Relaxed surfaces of Tl2Ca2HfTa2O10 (P21/c)

Miller indices refer to the conventional cell with roughly a = 15.5 Å, b = 5.5 Å, c = 5.6 Å, beta = 100.5°. A slab's termination, or an adsorbate's site, needn't be the most stable one. Unless it was free, the lattice is the bulk crystal's, which may come from another functional.

A (100) slab (4 Ca, 2 Hf, 20 O, 4 Ta and 4 Tl atoms), relaxed in r2SCAN:
34
Lattice="5.4674 0 0 0 5.615 0 0 0 28.3534" pbc="T T F"
Tl 0.025 0.454 7.514
Tl 2.709 3.261 7.514
O 3.203 0.922 8.344
O 4.998 3.729 8.344
O 1.632 2.596 9.965
O 1.102 5.404 9.965
Ta 2.725 0.818 10.133
Ta 0.009 3.626 10.133
O 4.299 2.164 10.663
O 3.902 4.972 10.663
Ca 5.428 0.625 12.154
O 2.244 1.093 12.153
Ca 2.773 3.432 12.154
O 0.49 3.9 12.153
O 4.444 1.964 13.783
O 3.757 4.772 13.783
Hf 2.734 0.895 14.177
Hf 0 3.702 14.177
O 1.71 2.633 14.57
O 1.024 5.441 14.57
O 3.224 0.697 16.2
Ca 0.039 1.165 16.199
O 4.977 3.505 16.2
Ca 2.694 3.973 16.199
O 1.566 2.433 17.69
O 1.168 5.241 17.69
Ta 2.743 0.972 18.22
Ta 5.458 3.779 18.22
O 4.366 2.001 18.389
O 3.835 4.809 18.389
O 2.264 0.868 20.01
O 0.469 3.676 20.01
Tl 5.442 1.336 20.839
Tl 2.759 4.144 20.839
